Tetragonal Na4Cd2CS2 from first principles

Na4Cd2CS2 was derived from Na4Mg2CS2 (P4/mmm; itself a randomly generated crystal) by replacing Mg by Cd.

The geometry is from PBE (420 eV cutoff) under symmetry constraints. Values from the machine-learned potential PET-OMat-S and r2SCAN follow a separate relaxation.

Computing times, on virtual CPUs of a shared Intel Xeon (Granite Rapids) server
Method | k-points | One run
PBE | 7×7×4 | 15 s on 1 CPU
r2SCAN | 7×7×4 | 34 s on 1 CPU
PET-OMat-S | n/a | under 1 s on 1 CPU
One run is the wall time to compute the 9-atom cell from scratch, at fixed geometry with those k-points, plus any analysis of its bands, orbitals and charges, which differs between methods.

A machine-learned potential finds that this structure, once disturbed, distorts and gains at least 36 meV per atom. The density of states is a broadened average over interpolated bands, and can be 20% or more from the value at the Fermi level itself. The formation energy's elemental references include diamond-cubic C and the S8 molecule.

Tetragonal, P4/mmm (No. 123), with a = 4.746 Å, c = 8.515 Å
C 1c (1/2, 1/2, 0)
Na 2h (1/2, 1/2, 0.318), 2g (0, 0, 0.327)
Cd 2f (0, 1/2, 0)
S 2e (0, 1/2, 1/2)

At 0 K, PBE finds it unstable against strain.

Property | PBE | PET-OMat-S | r2SCAN
Formation energy (eV/atom) | −0.077 | −0.084 | −0.170
Volume per atom (Å³) | 21.31 | 21.53 | 20.67
Density of states at E_F (states/eV per atom) | 0.40 | n/a | 0.40
Highest phonon at Γ (cm⁻¹) | 305 | 301 | 331

It has no band gap in PBE, and the states at the Fermi level are mainly S p.